Relaxed surfaces of IrAs2 (P21/c)

Miller indices refer to the conventional cell with roughly a = 6.1 Å, b = 6.1 Å, c = 6.2 Å, beta = 113.2°. A slab's termination, or an adsorbate's site, needn't be the most stable one. Unless it was free, the lattice is the bulk crystal's, which may come from another functional.

A (100) slab (16 As and 8 Ir atoms), relaxed in r2SCAN:
24
Lattice="6.0966 0 0 0 6.1892 0 0 0 23.8095" pbc="T T F"
As 3.833 1.93 7.312
As 5.312 5.024 7.312
Ir 6.029 1.026 7.899
Ir 3.116 4.121 7.899
As 2.231 0.216 8.063
As 0.818 3.311 8.063
As 5.296 0.363 10.056
As 3.849 3.457 10.056
Ir 0.01 2.644 10.379
Ir 3.038 5.739 10.379
As 2.289 1.84 11.035
As 0.76 4.935 11.035
As 5.337 2.707 12.775
As 3.808 5.801 12.775
Ir 3.058 1.903 13.431
Ir 6.087 4.997 13.431
As 0.801 1.089 13.754
As 2.248 4.184 13.754
As 3.866 1.236 15.747
As 5.279 4.33 15.747
Ir 0.068 0.426 15.911
Ir 2.981 3.52 15.911
As 0.784 2.617 16.497
As 2.264 5.712 16.497

A (001) slab (16 As and 8 Ir atoms), relaxed in r2SCAN:
24
Lattice="6.0903 0 0 0 6.0966 0 0 0 24.2813" pbc="T T F"
As 4.844 0.782 7.422
As 1.674 2.24 7.548
Ir 3.898 2.978 7.822
As 3.145 5.259 8.135
Ir 0.868 0.07 8.179
As 0.036 3.83 8.441
As 3.634 2.258 10.095
As 0.406 0.782 10.371
Ir 2.708 6.081 10.487
Ir 5.812 3.035 10.952
As 2.022 3.836 11.076
As 4.895 5.319 11.403
As 2.472 0.777 12.878
As 5.345 2.261 13.205
Ir 1.554 3.062 13.329
Ir 4.659 0.016 13.795
As 0.871 5.314 13.91
As 3.732 3.839 14.187
As 1.24 2.267 15.841
As 4.222 0.838 16.147
Ir 0.408 6.026 16.102
Ir 3.469 3.119 16.459
As 5.693 3.857 16.733
As 2.523 5.314 16.86

A (010) slab (16 As and 8 Ir atoms), relaxed in r2SCAN:
24
Lattice="6.0903 0 0 2.407 5.702 0 0 0 25.0393" pbc="T T F"
As 3.977 4.699 7.074
As 6.191 2.153 7.188
Ir 2.162 1.121 8.094
Ir 6.211 4.496 8.077
As 4.507 1.053 8.685
As 2.426 3.58 8.659
As 1.238 0.719 10.239
As 5.673 3.886 10.232
Ir 5.139 1.659 10.994
Ir 3.357 4.044 11
As 2.832 1.81 11.774
As 7.27 4.993 11.761
As 6.066 2.142 13.278
As 4.036 4.661 13.265
Ir 2.153 1.193 14.039
Ir 6.343 4.51 14.045
As 4.469 1.035 14.808
As 2.442 3.57 14.8
As 1.223 0.729 16.38
As 5.711 3.904 16.354
Ir 3.365 3.972 16.945
Ir 5.008 1.645 16.962
As 7.394 5.004 17.851
As 2.774 1.848 17.966
